Relaxed structures from a DFT study of these cases:
- the reaction O-H* + HfCl4 → O-HfCl3* + HCl at a full inhibitor layer of ethanol (bound by EtOH + OH* → C2H5O* + H2O; 5.4 per nm²), less one molecule per cell, on amorphous Al2O3 with 7.2 OH per nm²
- HfCl4 adsorbed on a full inhibitor layer of ethanol (bound by EtOH + OH* → C2H5O* + H2O; 5.4 per nm²), less one molecule per cell, on amorphous Al2O3 with 7.2 OH per nm²
- the reaction [C2H5O]* + HfCl4 → Cl* + [C2H5O]HfCl3 at a full inhibitor layer of ethanol (bound by EtOH + OH* → C2H5O* + H2O; 5.4 per nm²), less one molecule per cell, on amorphous Al2O3 with 7.2 OH per nm²
- the reaction O-H* + HfCl4 → O-HfCl3* + HCl at a full inhibitor layer of ethanol (bound by EtOH + OH* → C2H5O* + H2O; 5.4 per nm²) on amorphous Al2O3 with 7.2 OH per nm²
- the reaction [C2H5O]* + HfCl4 → Cl* + [C2H5O]HfCl3 at a full inhibitor layer of ethanol (bound by EtOH + OH* → C2H5O* + H2O; 5.4 per nm²) on amorphous Al2O3 with 7.2 OH per nm²
- HfCl4 adsorbed on a full inhibitor layer of ethanol (bound by EtOH + OH* → C2H5O* + H2O; 5.4 per nm²) on amorphous Al2O3 with 7.2 OH per nm²

They can include metastable forms and reference structures, such as a clean host or a free molecule. Learned potentials proposed many of the starting structures, and made any amorphous part.

A slab (Al36C12Cl3H37HfO61), relaxed in r2SCAN+rVV10 with the first 52 atoms held:
150
Lattice="10.3634 0 0 -0.0736 10.699 0 0 0 30" pbc="T T F"
H 0.559 4.656 6
H 9.607 0.713 6.199
H 5.632 10.403 6.731
O 0.467 5.129 6.829
O 9.748 10.666 6.761
H 9.216 6.821 7.071
O 5.081 10.394 7.52
H 5.85 3.325 7.611
H 1.074 0.032 7.696
O 8.667 6.339 7.703
O 9.895 2.857 7.856
O 7.309 9.059 7.923
O 7.394 1.112 8.008
O 5.21 2.731 8.013
O 2.407 3.369 8.13
Al 9.449 4.684 8.081
Al 1.776 5.05 8.104
O 2.843 6.349 8.106
Al 8.641 10.293 8.097
O 1.708 0.529 8.281
Al 1.059 2.227 8.485
Al 5.694 1.061 8.626
O 7.882 4.029 8.639
O 9.609 8.793 8.656
Al 8.473 2.212 8.85
Al 5.698 9.097 8.78
Al 8.071 7.672 8.858
O 3.776 9.044 9.201
Al 3.864 3.176 9.336
O 0.419 4.942 9.326
O 9.387 0.712 9.424
Al 3.141 7.388 9.432
O 4.031 1.361 9.509
O 6.329 7.542 9.528
Al 2.936 10.63 9.5
O 5.972 10.427 9.972
Al 6.879 4.149 10.114
O 0.801 2.328 10.245
O 5.134 4.168 10.174
Al 10.305 8.272 10.16
O 1.593 7.613 10.329
O 9.011 7.104 10.36
O 7.605 2.534 10.503
O 2.728 4.054 10.619
Al 0.226 0.58 10.739
O 4.096 6.629 10.674
Al 0.954 4.024 10.781
O 1.936 10.629 10.955
O 7.274 5.504 11.122
Al 5.875 6.843 11.183
O 9.971 9.604 11.252
Al 4.009 4.947 11.604
Al 8.892 5.929 11.694
Al 5.913 10.134 11.694
O 10.086 4.575 11.962
Al 8.058 1.78 12.067
Al 1.969 7.285 12.078
O 9.798 1.34 12.196
O 6.325 8.423 12.22
O 7.173 0.362 12.471
O 2.458 5.644 12.538
O 5.216 5.939 12.605
O 0.267 7.454 12.669
Al 2.517 10.382 12.682
O 4.409 10.496 12.703
O 4.49 3.541 12.764
Al 10.046 9.162 12.897
O 2.725 8.53 13.1
O 7.572 3.043 13.169
O 2.31 1.401 13.363
O 8.636 5.941 13.494
O 0.867 10.231 13.543
Al 0.37 1.243 13.733
Al 3.516 2.525 13.781
Al 5.997 3.264 13.797
Al 9.755 4.373 13.834
Al 7.047 8.572 13.9
O 8.8 8.611 13.972
Al 2.262 5.376 14.246
O 0.207 2.902 14.332
Al 5.128 6.14 14.296
Al 5.074 0.071 14.394
Al 9.916 7.077 14.445
O 5.018 1.841 14.505
O 0.593 5.583 14.578
O 2.879 3.826 14.849
O 3.469 6.57 14.84
O 6.464 7.154 14.771
O 6.024 4.697 14.882
O 6.554 10.04 14.875
O 9.429 0.836 14.978
Al 7.622 5.606 15.023
Al 2.77 8.266 14.953
O 0.915 8.126 15.219
O 8.672 4.182 15.322
O 3.804 9.744 15.364
Al 9.324 2.551 15.735
H 0.56 8.899 15.679
Al 8.027 0.12 15.774
O 8.803 6.74 15.876
C 2.533 3.636 16.263
O 7.675 1.807 16.352
H 2.378 2.573 16.432
H 1.566 4.115 16.415
H 4.585 3.782 16.845
O 2.861 8.056 16.904
H 3.702 5.292 16.969
O 8.32 9.701 17.024
C 3.627 4.217 17.113
H 1.826 6.294 17.074
O 10.24 2.524 17.218
C 9.099 6.444 17.235
H 9.774 5.585 17.276
Cl 4.405 1.288 17.424
H 6.226 2.862 17.354
C 7.243 2.518 17.522
H 7.266 5.325 17.525
H 10.27 9.278 17.546
Hf 3.843 9.708 17.513
H 7.869 3.409 17.596
C 2.076 7.15 17.705
H 9.591 7.309 17.672
H 9.837 0.209 17.922
H 7.17 7.053 17.923
C 9.407 9.869 17.904
C 7.807 6.172 17.967
H 1.145 7.66 17.952
H 0.621 4.22 18.138
H 3.429 4.012 18.165
C 0.072 3.287 18.364
H 6.823 0.777 18.726
Cl 5.628 8.859 18.707
C 7.358 1.723 18.796
H 9.479 3.616 18.804
H 3.785 6.362 18.788
H 8.403 1.517 19.023
H 1.83 2.22 19.019
H 7.987 5.914 19.013
C 2.774 6.72 18.976
Cl 2.18 10.079 19.124
H 8.73 8.376 19.318
C 9.063 9.414 19.311
C 0.86 2.527 19.413
H 2.202 5.905 19.426
H 6.928 2.296 19.622
H 0.33 1.622 19.718
H 2.825 7.534 19.697
H 8.254 10.017 19.722
H 9.931 9.506 19.966
H 1.02 3.147 20.299

A slab (Al36C12H38O61), relaxed in r2SCAN+rVV10 with the first 52 atoms held:
147
Lattice="10.3634 0 0 -0.0736 10.699 0 0 0 27.5" pbc="T T F"
H 0.559 4.656 6
H 9.607 0.713 6.199
H 5.632 10.403 6.731
O 0.467 5.129 6.829
O 9.748 10.666 6.761
H 9.216 6.821 7.071
O 5.081 10.394 7.52
H 5.85 3.325 7.611
H 1.074 0.032 7.696
O 8.667 6.339 7.703
O 9.895 2.857 7.856
O 7.309 9.059 7.923
O 7.394 1.112 8.008
O 5.21 2.731 8.013
O 2.407 3.369 8.13
Al 9.449 4.684 8.081
Al 1.776 5.05 8.104
O 2.843 6.349 8.106
Al 8.641 10.293 8.097
O 1.708 0.529 8.281
Al 1.059 2.227 8.485
Al 5.694 1.061 8.626
O 7.882 4.029 8.639
O 9.609 8.793 8.656
Al 8.473 2.212 8.85
Al 5.698 9.097 8.78
Al 8.071 7.672 8.858
O 3.776 9.044 9.201
Al 3.864 3.176 9.336
O 0.419 4.942 9.326
O 9.387 0.712 9.424
Al 3.141 7.388 9.432
O 4.031 1.361 9.509
O 6.329 7.542 9.528
Al 2.936 10.63 9.5
O 5.972 10.427 9.972
Al 6.879 4.149 10.114
O 0.801 2.328 10.245
O 5.134 4.168 10.174
Al 10.305 8.272 10.16
O 1.593 7.613 10.329
O 9.011 7.104 10.36
O 7.605 2.534 10.503
O 2.728 4.054 10.619
Al 0.226 0.58 10.739
O 4.096 6.629 10.674
Al 0.954 4.024 10.781
O 1.936 10.629 10.955
O 7.274 5.504 11.122
Al 5.875 6.843 11.183
O 9.971 9.604 11.252
Al 4.009 4.947 11.604
Al 5.878 10.115 11.64
Al 8.897 5.925 11.701
O 10.085 4.568 11.965
Al 8.002 1.815 12.095
Al 2 7.278 12.082
O 9.719 1.303 12.199
O 6.371 8.453 12.206
O 4.381 10.56 12.49
O 6.869 0.543 12.596
O 2.489 5.646 12.587
O 5.227 5.973 12.621
O 0.296 7.438 12.675
Al 2.549 10.419 12.684
O 4.496 3.579 12.75
Al 10.113 9.148 12.906
O 2.744 8.547 13.06
O 7.581 3.122 13.161
O 2.286 1.474 13.295
O 8.643 5.941 13.51
O 0.897 10.259 13.534
Al 0.36 1.25 13.723
Al 3.517 2.554 13.759
Al 5.996 3.352 13.785
Al 9.736 4.362 13.854
Al 7.089 8.524 13.893
Al 5.389 0.242 14.023
O 8.838 8.607 13.961
Al 2.279 5.411 14.317
Al 5.124 6.176 14.321
O 0.154 2.884 14.358
O 5.056 1.918 14.474
Al 9.959 7.063 14.452
O 0.588 5.539 14.59
O 6.5 7.147 14.789
O 6.629 9.99 14.821
O 2.896 3.827 14.884
O 6.01 4.731 14.914
O 3.488 6.621 14.893
Al 2.838 8.393 14.93
O 3.899 10.019 14.885
O 9.414 0.822 14.956
Al 7.63 5.622 15.055
O 0.975 8.076 15.19
O 8.618 4.166 15.353
Al 9.23 2.52 15.737
Al 8.015 10.693 15.733
O 8.853 6.733 15.902
H 3.914 10.089 15.859
H 0.741 8.598 15.968
O 7.574 1.65 16.297
H 2.577 2.297 16.251
C 2.585 3.392 16.254
H 1.567 3.7 16.486
O 3.008 8.715 16.682
H 4.908 1.232 16.835
H 4.62 3.656 16.887
O 8.422 9.659 17.048
O 10.141 2.565 17.225
C 3.618 3.944 17.2
H 3.571 5.033 17.235
H 9.851 5.518 17.236
C 9.266 6.444 17.236
H 2.335 6.901 17.421
C 6.839 1.942 17.487
H 6.552 2.999 17.45
H 5.913 -0.001 17.64
C 5.622 1.054 17.639
H 4.853 6.997 17.555
H 9.901 7.261 17.588
C 2.865 7.815 17.743
H 9.925 0.289 17.783
H 7.406 5.489 17.778
H -0.034 9.298 17.763
C 9.47 9.97 17.941
C 8.038 6.324 18.111
H 7.459 7.247 18.063
H 3.436 3.565 18.207
C 4.22 7.446 18.324
H 7.495 1.808 18.352
C 9.812 2.97 18.519
H 8.984 3.697 18.518
H 2.242 8.268 18.529
H 5.124 1.263 18.588
H 1 4.473 18.714
H 4.727 8.343 18.686
H 9.465 2.109 19.116
H 8.312 6.121 19.148
C 0.642 3.58 19.233
H 4.123 6.74 19.154
H 1.459 2.857 19.276
C 9.018 9.801 19.379
H 8.687 8.778 19.565
H 8.178 10.468 19.591
H 9.829 10.037 20.073
H 0.378 3.861 20.256

A slab (Al36C10ClH33O60), relaxed in r2SCAN+rVV10 with the first 52 atoms held:
140
Lattice="10.3634 0 0 -0.0736 10.699 0 0 0 30" pbc="T T F"
H 0.559 4.656 6
H 9.607 0.713 6.199
H 5.632 10.403 6.731
O 0.467 5.129 6.829
O 9.748 10.666 6.761
H 9.216 6.821 7.071
O 5.081 10.394 7.52
H 5.85 3.325 7.611
H 1.074 0.032 7.696
O 8.667 6.339 7.703
O 9.895 2.857 7.856
O 7.309 9.059 7.923
O 7.394 1.112 8.008
O 5.21 2.731 8.013
O 2.407 3.369 8.13
Al 9.449 4.684 8.081
Al 1.776 5.05 8.104
O 2.843 6.349 8.106
Al 8.641 10.293 8.097
O 1.708 0.529 8.281
Al 1.059 2.227 8.485
Al 5.694 1.061 8.626
O 7.882 4.029 8.639
O 9.609 8.793 8.656
Al 8.473 2.212 8.85
Al 5.698 9.097 8.78
Al 8.071 7.672 8.858
O 3.776 9.044 9.201
Al 3.864 3.176 9.336
O 0.419 4.942 9.326
O 9.387 0.712 9.424
Al 3.141 7.388 9.432
O 4.031 1.361 9.509
O 6.329 7.542 9.528
Al 2.936 10.63 9.5
O 5.972 10.427 9.972
Al 6.879 4.149 10.114
O 0.801 2.328 10.245
O 5.134 4.168 10.174
Al 10.305 8.272 10.16
O 1.593 7.613 10.329
O 9.011 7.104 10.36
O 7.605 2.534 10.503
O 2.728 4.054 10.619
Al 0.226 0.58 10.739
O 4.096 6.629 10.674
Al 0.954 4.024 10.781
O 1.936 10.629 10.955
O 7.274 5.504 11.122
Al 5.875 6.843 11.183
O 9.971 9.604 11.252
Al 4.009 4.947 11.604
Al 5.874 10.112 11.641
Al 8.894 5.921 11.7
O 10.089 4.572 11.963
Al 8 1.815 12.097
Al 2.008 7.28 12.081
O 9.717 1.302 12.2
O 6.371 8.455 12.209
O 4.379 10.554 12.509
O 6.863 0.543 12.597
O 2.493 5.647 12.587
O 5.232 5.969 12.617
O 0.314 7.453 12.688
Al 2.543 10.428 12.678
O 4.491 3.579 12.76
Al 10.112 9.158 12.906
O 2.75 8.558 13.055
O 7.573 3.119 13.159
O 2.294 1.474 13.311
O 8.656 5.949 13.505
O 0.899 10.266 13.528
Al 0.356 1.251 13.73
Al 3.513 2.564 13.783
Al 5.995 3.353 13.791
Al 9.751 4.373 13.857
Al 7.1 8.532 13.897
Al 5.405 0.245 14.021
O 8.846 8.611 13.96
Al 2.291 5.418 14.321
Al 5.142 6.179 14.318
O 0.161 2.889 14.353
Al 9.977 7.073 14.449
O 5.052 1.912 14.483
O 0.601 5.545 14.591
O 6.515 7.151 14.785
O 6.637 9.998 14.825
O 2.918 3.847 14.91
O 6.022 4.736 14.913
O 3.507 6.638 14.867
Al 2.85 8.377 14.909
O 3.92 9.951 14.936
O 9.408 0.83 14.959
Al 7.644 5.634 15.055
O 1.011 8.094 15.195
O 8.628 4.177 15.343
Al 9.232 2.531 15.735
Al 8.083 0.013 15.756
O 8.876 6.742 15.897
H 3.977 10.088 15.897
H 0.838 8.394 16.098
O 7.57 1.679 16.288
C 2.649 3.452 16.306
H 2.847 2.377 16.37
H 1.585 3.588 16.496
H 4.892 1.25 16.81
H 4.585 4.126 16.959
O 8.388 9.676 17.069
O 10.149 2.585 17.214
C 3.537 4.231 17.242
H 3.286 5.295 17.247
H 9.853 5.525 17.247
C 9.274 6.455 17.238
Cl 3.011 8.542 17.21
H 6.481 3.079 17.309
C 6.796 2.038 17.437
C 5.599 1.133 17.632
H 9.909 7.268 17.597
H 5.906 0.087 17.706
H 9.9 0.284 17.827
H 7.407 5.506 17.77
H 10.242 9.28 17.895
H 7.457 7.269 18.032
C 9.403 9.986 18.006
C 8.035 6.346 18.098
H 7.435 1.989 18.322
H 3.407 3.854 18.257
C 9.812 2.969 18.515
H 8.995 3.709 18.52
H 5.083 1.392 18.559
H 1.003 4.46 18.757
H 9.449 2.101 19.09
H 8.296 6.156 19.142
C 0.644 3.551 19.247
H 1.46 2.825 19.265
C 8.87 9.893 19.423
H 8.488 8.892 19.628
H 8.05 10.601 19.568
H 9.656 10.121 20.147
H 0.383 3.801 20.279

A molecule (C2Cl3H5HfO), relaxed in r2SCAN+rVV10:
12
C2Cl3H5HfO
C 1.211 -1.388 0.285
C -0.246 -1.222 -0.08
O -0.591 0.148 -0.146
H 1.464 -2.448 0.332
H 1.418 -0.94 1.258
H 1.851 -0.913 -0.459
H -0.463 -1.668 -1.054
H -0.896 -1.693 0.662
Hf -0.861 1.989 -0.188
Cl -2.418 2.541 1.447
Cl 1.174 3.025 0.242
Cl -1.641 2.569 -2.3

A slab (Al36C10Cl4H34HfO61), relaxed in r2SCAN+rVV10 with the first 52 atoms held:
146
Lattice="10.3634 0 0 -0.0736 10.699 0 0 0 27.5" pbc="T T F"
H 0.559 4.656 6
H 9.607 0.713 6.199
H 5.632 10.403 6.731
O 0.467 5.129 6.829
O 9.748 10.666 6.761
H 9.216 6.821 7.071
O 5.081 10.394 7.52
H 5.85 3.325 7.611
H 1.074 0.032 7.696
O 8.667 6.339 7.703
O 9.895 2.857 7.856
O 7.309 9.059 7.923
O 7.394 1.112 8.008
O 5.21 2.731 8.013
O 2.407 3.369 8.13
Al 9.449 4.684 8.081
Al 1.776 5.05 8.104
O 2.843 6.349 8.106
Al 8.641 10.293 8.097
O 1.708 0.529 8.281
Al 1.059 2.227 8.485
Al 5.694 1.061 8.626
O 7.882 4.029 8.639
O 9.609 8.793 8.656
Al 8.473 2.212 8.85
Al 5.698 9.097 8.78
Al 8.071 7.672 8.858
O 3.776 9.044 9.201
Al 3.864 3.176 9.336
O 0.419 4.942 9.326
O 9.387 0.712 9.424
Al 3.141 7.388 9.432
O 4.031 1.361 9.509
O 6.329 7.542 9.528
Al 2.936 10.63 9.5
O 5.972 10.427 9.972
Al 6.879 4.149 10.114
O 0.801 2.328 10.245
O 5.134 4.168 10.174
Al 10.305 8.272 10.16
O 1.593 7.613 10.329
O 9.011 7.104 10.36
O 7.605 2.534 10.503
O 2.728 4.054 10.619
Al 0.226 0.58 10.739
O 4.096 6.629 10.674
Al 0.954 4.024 10.781
O 1.936 10.629 10.955
O 7.274 5.504 11.122
Al 5.875 6.843 11.183
O 9.971 9.604 11.252
Al 4.009 4.947 11.604
Al 5.874 10.126 11.634
Al 8.9 5.918 11.704
O 10.082 4.549 11.972
Al 8.011 1.819 12.094
Al 1.998 7.27 12.08
O 9.73 1.315 12.218
O 6.354 8.457 12.188
O 4.372 10.577 12.466
O 6.868 0.56 12.577
O 2.477 5.631 12.584
O 5.231 5.967 12.618
O 4.498 3.573 12.741
O 0.29 7.433 12.68
Al 2.544 10.426 12.7
Al 10.112 9.147 12.904
O 2.74 8.547 13.046
O 7.608 3.125 13.176
O 2.272 1.497 13.298
O 8.642 5.916 13.514
O 0.886 10.263 13.545
Al 0.36 1.248 13.758
Al 3.517 2.562 13.769
Al 6.004 3.372 13.76
Al 9.715 4.337 13.86
Al 7.065 8.531 13.861
O 8.816 8.618 13.938
Al 5.347 0.259 14.005
Al 2.272 5.403 14.319
Al 5.122 6.18 14.318
O 0.144 2.873 14.445
O 5.073 1.936 14.476
Al 9.959 7.057 14.459
O 0.575 5.526 14.581
O 6.492 7.163 14.782
O 6.577 9.999 14.773
O 3.803 10.103 14.828
O 2.933 3.839 14.909
O 6.026 4.741 14.901
O 3.481 6.613 14.856
Al 2.846 8.388 14.915
O 9.362 0.83 14.979
Al 7.637 5.648 15.073
O 0.981 8.081 15.198
O 8.609 4.165 15.387
Al 7.97 10.64 15.712
Al 9.194 2.511 15.779
H 3.729 10.211 15.797
O 8.832 6.775 15.919
H 0.732 8.645 15.944
C 2.834 3.426 16.321
H 8.499 7.644 16.251
O 7.642 1.558 16.449
H 3.21 2.401 16.369
H 1.777 3.406 16.576
O 3.187 8.663 16.624
H 5.941 2.667 16.736
O 8.297 9.292 16.754
H 4.679 4.377 16.883
H 0.328 5.313 16.87
Cl 1.284 0.393 17.028
H 5.407 0.21 17.139
C 3.64 4.337 17.207
H 3.24 5.35 17.211
C 6.594 2.018 17.32
H 2.226 7.018 17.426
O 9.928 2.761 17.502
C 2.684 7.971 17.734
H 8.572 4.319 17.789
C 5.819 0.865 17.912
C 0.201 5.118 17.932
H 9.843 8.841 18.043
H 7.051 2.606 18.119
C 8.816 9.223 18.065
H 3.603 3.961 18.229
C 9.555 4.025 18.161
H 1.884 8.558 18.209
H 4.594 7.145 18.302
H 1.157 4.874 18.392
H 10.196 6.037 18.394
H 4.986 1.239 18.512
H 8.859 10.233 18.505
H 6.455 0.264 18.563
H 7.913 7.338 18.572
C 3.777 7.715 18.751
Hf 0.336 1.391 19.005
C 7.957 8.358 18.962
H 6.938 8.743 19.018
H 4.182 8.665 19.107
H 9.446 3.821 19.229
H 3.393 7.164 19.612
Cl 1.858 2.849 19.98
H 8.379 8.326 19.967
Cl 8.633 1.54 20.165
Cl 0.923 10.19 20.256

A slab (Al36C10Cl4H34HfO61), relaxed in r2SCAN+rVV10 with the first 52 atoms held:
146
Lattice="10.3634 0 0 -0.0736 10.699 0 0 0 27.5" pbc="T T F"
H 0.559 4.656 6
H 9.607 0.713 6.199
H 5.632 10.403 6.731
O 0.467 5.129 6.829
O 9.748 10.666 6.761
H 9.216 6.821 7.071
O 5.081 10.394 7.52
H 5.85 3.325 7.611
H 1.074 0.032 7.696
O 8.667 6.339 7.703
O 9.895 2.857 7.856
O 7.309 9.059 7.923
O 7.394 1.112 8.008
O 5.21 2.731 8.013
O 2.407 3.369 8.13
Al 9.449 4.684 8.081
Al 1.776 5.05 8.104
O 2.843 6.349 8.106
Al 8.641 10.293 8.097
O 1.708 0.529 8.281
Al 1.059 2.227 8.485
Al 5.694 1.061 8.626
O 7.882 4.029 8.639
O 9.609 8.793 8.656
Al 8.473 2.212 8.85
Al 5.698 9.097 8.78
Al 8.071 7.672 8.858
O 3.776 9.044 9.201
Al 3.864 3.176 9.336
O 0.419 4.942 9.326
O 9.387 0.712 9.424
Al 3.141 7.388 9.432
O 4.031 1.361 9.509
O 6.329 7.542 9.528
Al 2.936 10.63 9.5
O 5.972 10.427 9.972
Al 6.879 4.149 10.114
O 0.801 2.328 10.245
O 5.134 4.168 10.174
Al 10.305 8.272 10.16
O 1.593 7.613 10.329
O 9.011 7.104 10.36
O 7.605 2.534 10.503
O 2.728 4.054 10.619
Al 0.226 0.58 10.739
O 4.096 6.629 10.674
Al 0.954 4.024 10.781
O 1.936 10.629 10.955
O 7.274 5.504 11.122
Al 5.875 6.843 11.183
O 9.971 9.604 11.252
Al 4.009 4.947 11.604
Al 5.869 10.126 11.637
Al 8.9 5.92 11.702
O 10.081 4.55 11.969
Al 8.009 1.815 12.096
Al 2 7.272 12.08
O 9.728 1.313 12.217
O 6.352 8.459 12.193
O 4.371 10.573 12.481
O 6.868 0.552 12.584
O 2.477 5.631 12.579
O 5.233 5.965 12.617
O 4.495 3.573 12.744
O 0.29 7.433 12.672
Al 2.54 10.426 12.698
Al 10.112 9.147 12.904
O 2.739 8.549 13.048
O 7.602 3.12 13.178
O 2.274 1.493 13.304
O 8.645 5.922 13.509
O 0.884 10.265 13.539
Al 0.355 1.245 13.761
Al 3.516 2.56 13.774
Al 6.001 3.372 13.763
Al 9.722 4.344 13.856
Al 7.071 8.541 13.866
O 8.82 8.622 13.943
Al 5.35 0.254 14.019
Al 2.28 5.402 14.316
Al 5.127 6.184 14.316
O 0.136 2.872 14.434
Al 9.969 7.057 14.447
O 5.071 1.933 14.479
O 0.584 5.526 14.577
O 3.486 6.613 14.846
O 6.499 7.167 14.78
O 6.581 10 14.797
O 2.94 3.842 14.915
O 6.03 4.747 14.901
Al 2.843 8.384 14.923
O 3.823 10.07 14.858
O 9.35 0.826 14.979
Al 7.642 5.659 15.07
O 0.975 8.096 15.178
O 8.611 4.176 15.38
Al 7.971 10.645 15.746
Al 9.177 2.513 15.753
H 3.742 10.185 15.825
O 8.856 6.777 15.913
H 0.703 8.634 15.936
C 2.841 3.441 16.331
H 8.579 7.657 16.258
O 7.613 1.586 16.425
H 3.243 2.427 16.392
H 1.781 3.398 16.577
H 6.002 2.828 16.662
O 3.162 8.597 16.653
O 8.428 9.357 16.818
Cl 1.345 0.415 16.924
H 4.662 4.424 16.924
H 0.346 5.292 16.898
H 5.245 0.432 17.019
C 3.614 4.378 17.219
H 3.205 5.388 17.197
C 6.574 2.121 17.264
H 2.083 6.964 17.319
O 9.926 2.742 17.463
H 6.852 7.236 17.666
C 2.46 7.936 17.674
H 5.929 8.737 17.685
C 5.679 1.041 17.817
H 8.577 4.299 17.78
C 0.209 5.08 17.956
H 1.571 8.519 17.961
H 7.046 2.663 18.086
C 8.04 8.987 18.142
H 3.553 4.017 18.247
C 9.554 3.99 18.154
C 6.746 8.2 18.171
H 4.855 1.486 18.38
H 1.159 4.82 18.42
H 10.205 5.994 18.43
H 6.225 0.384 18.494
H 8.857 8.396 18.57
H 4.179 7.096 18.67
H 7.945 9.878 18.768
Hf 0.304 1.308 18.896
C 3.318 7.727 18.902
H 9.436 3.759 19.215
H 6.457 8.005 19.206
H 3.684 8.686 19.274
H 2.739 7.252 19.698
Cl 8.564 1.445 19.992
Cl 1.837 2.67 19.984
Cl 0.684 9.982 20.026

A slab (Al36C10H34O61), relaxed in r2SCAN+rVV10 with the first 52 atoms held:
141
Lattice="10.3634 0 0 -0.0736 10.699 0 0 0 27.5" pbc="T T F"
H 0.559 4.656 6
H 9.607 0.713 6.199
H 5.632 10.403 6.731
O 0.467 5.129 6.829
O 9.748 10.666 6.761
H 9.216 6.821 7.071
O 5.081 10.394 7.52
H 5.85 3.325 7.611
H 1.074 0.032 7.696
O 8.667 6.339 7.703
O 9.895 2.857 7.856
O 7.309 9.059 7.923
O 7.394 1.112 8.008
O 5.21 2.731 8.013
O 2.407 3.369 8.13
Al 9.449 4.684 8.081
Al 1.776 5.05 8.104
O 2.843 6.349 8.106
Al 8.641 10.293 8.097
O 1.708 0.529 8.281
Al 1.059 2.227 8.485
Al 5.694 1.061 8.626
O 7.882 4.029 8.639
O 9.609 8.793 8.656
Al 8.473 2.212 8.85
Al 5.698 9.097 8.78
Al 8.071 7.672 8.858
O 3.776 9.044 9.201
Al 3.864 3.176 9.336
O 0.419 4.942 9.326
O 9.387 0.712 9.424
Al 3.141 7.388 9.432
O 4.031 1.361 9.509
O 6.329 7.542 9.528
Al 2.936 10.63 9.5
O 5.972 10.427 9.972
Al 6.879 4.149 10.114
O 0.801 2.328 10.245
O 5.134 4.168 10.174
Al 10.305 8.272 10.16
O 1.593 7.613 10.329
O 9.011 7.104 10.36
O 7.605 2.534 10.503
O 2.728 4.054 10.619
Al 0.226 0.58 10.739
O 4.096 6.629 10.674
Al 0.954 4.024 10.781
O 1.936 10.629 10.955
O 7.274 5.504 11.122
Al 5.875 6.843 11.183
O 9.971 9.604 11.252
Al 4.009 4.947 11.604
Al 5.876 10.12 11.636
Al 8.894 5.922 11.704
O 10.08 4.564 11.959
Al 8.003 1.82 12.096
Al 2.001 7.273 12.084
O 9.718 1.301 12.201
O 6.359 8.457 12.2
O 4.382 10.569 12.482
O 6.863 0.553 12.593
O 2.491 5.642 12.598
O 5.24 5.966 12.619
O 0.301 7.448 12.685
Al 2.553 10.424 12.691
O 4.49 3.582 12.764
Al 10.11 9.155 12.904
O 2.753 8.549 13.048
O 7.582 3.125 13.165
O 2.293 1.483 13.314
O 8.641 5.932 13.512
O 0.903 10.258 13.528
Al 0.363 1.242 13.726
Al 3.511 2.574 13.794
Al 5.998 3.376 13.784
Al 9.73 4.354 13.849
Al 7.078 8.537 13.876
O 8.825 8.617 13.942
Al 5.384 0.27 14.005
Al 2.278 5.425 14.34
Al 5.144 6.181 14.318
O 0.158 2.877 14.352
O 5.066 1.936 14.498
Al 9.963 7.06 14.451
O 0.575 5.533 14.569
O 6.507 7.168 14.799
O 6.603 10.008 14.808
O 2.92 3.854 14.937
O 6.028 4.745 14.928
O 3.515 6.633 14.868
Al 2.834 8.385 14.911
O 3.841 10.061 14.857
O 9.415 0.803 14.959
Al 7.66 5.636 15.092
O 0.999 8.063 15.189
O 8.637 4.166 15.366
Al 8.011 10.673 15.721
Al 9.281 2.518 15.753
H 3.708 10.267 15.795
O 8.856 6.779 15.937
H 0.946 8.172 16.15
H 8.504 7.633 16.275
O 7.677 1.618 16.397
H 2.001 2.685 16.395
C 2.765 3.463 16.35
H 3.739 3.073 16.658
O 2.919 8.596 16.691
O 8.342 9.376 16.835
H 6.264 3.01 16.915
H 1.343 4.974 16.921
H 5.121 0.818 16.983
H 3.055 5.459 17.143
H 4.949 8.851 17.071
O 10.286 2.547 17.168
C 2.343 4.634 17.201
C 6.769 2.149 17.364
H 4.29 7.282 17.511
C 4.052 8.36 17.487
H 9.96 8.442 17.694
H 10.063 10.202 17.654
C 5.765 1.113 17.814
C 9.373 9.365 17.809
H 6.261 0.22 18.2
H 7.35 2.512 18.218
H 2.284 4.31 18.24
H 1.376 0.703 18.411
C 10.134 2.152 18.494
H 9.32 1.418 18.606
H 5.127 1.518 18.603
C 3.815 8.851 18.902
H 3.597 9.922 18.901
C 1.054 1.538 19.037
H 1.86 2.275 19.05
H 9.857 3.015 19.123
C 8.801 9.39 19.212
H 2.959 8.336 19.342
H 8.131 8.54 19.359
H 8.233 10.306 19.387
H 4.691 8.677 19.532
H 9.6 9.336 19.955
H 0.914 1.172 20.057
